Relaxed structures from a DFT study of gaseous Hf(GeH3)Cl3; name: trichloro(germyl)hafnium

They can include metastable forms and fragments. An ion may have rearranged or come apart. Learned potentials proposed many of the starting structures.

The neutral form of Hf(GeH3)Cl3 (3 Cl, 1 Ge, 3 H and 1 Hf atoms, singlet), relaxed in ωB97X-D3(BJ):
8
pbc="F F F"
Hf 0.864 -0.369 -0.969
Ge -0.867 0.367 0.969
H -0.137 0.778 2.26
H -1.73 1.567 0.539
H -1.832 -0.772 1.34
Cl 2.179 1.507 -1.296
Cl 2.004 -2.17 -0.07
Cl -0.481 -0.909 -2.773

The cation of Hf(GeH3)Cl3 (3 Cl, 1 Ge, 3 H and 1 Hf atoms, charge +1, doublet), relaxed in ωB97X-D3(BJ):
8
pbc="F F F"
Hf 0.668 -0.435 -1.198
Ge -0.704 0.457 1.254
H 0.553 0.721 2.071
H -1.446 1.649 0.667
H -1.488 -0.818 1.53
Cl 1.911 1.446 -1.539
Cl 1.692 -2.265 -0.3
Cl -1.188 -0.754 -2.485

The anion of Hf(GeH3)Cl3 (3 Cl, 1 Ge, 3 H and 1 Hf atoms, charge -1, doublet), relaxed in ωB97X-D3(BJ):
8
pbc="F F F"
Hf 0.971 -0.195 -0.983
Ge -0.936 0.171 0.944
H -0.409 0.555 2.362
H -1.971 1.306 0.67
H -1.879 -1.035 1.278
Cl 2.656 1.307 -1.827
Cl 2.208 -1.792 0.319
Cl -0.641 -0.317 -2.762

The neutral form of Hf(GeH3)Cl2 (2 Cl, 1 Ge, 3 H and 1 Hf atoms, doublet), relaxed in ωB97X-D3(BJ):
7
pbc="F F F"
Hf -0.584 0.538 1.316
Ge 0.477 -0.443 -1.043
H -0.506 -1.372 -1.782
H 0.821 0.685 -2.036
H 1.772 -1.255 -0.847
Cl -2.48 1.869 1.094
Cl 0.501 -0.021 3.298

The cation of Hf(GeH3)Cl2 (2 Cl, 1 Ge, 3 H and 1 Hf atoms, charge +1, singlet), relaxed in ωB97X-D3(BJ):
7
pbc="F F F"
Hf -0.069 1.083 1.261
Ge 0.495 -0.381 -0.942
H -0.568 -1.472 -1.021
H 0.435 0.561 -2.147
H 1.899 -0.966 -0.764
Cl -2.176 1.702 0.787
Cl -0.017 -0.527 2.826

The anion of Hf(GeH3)Cl2 (2 Cl, 1 Ge, 3 H and 1 Hf atoms, charge -1, singlet), relaxed in ωB97X-D3(BJ):
7
pbc="F F F"
Hf -0.372 0.51 1.506
Ge 0.376 -0.436 -1.044
H -0.674 -1.313 -1.805
H 0.733 0.642 -2.12
H 1.639 -1.356 -1.108
Cl -2.295 1.824 0.915
Cl 0.594 0.129 3.656
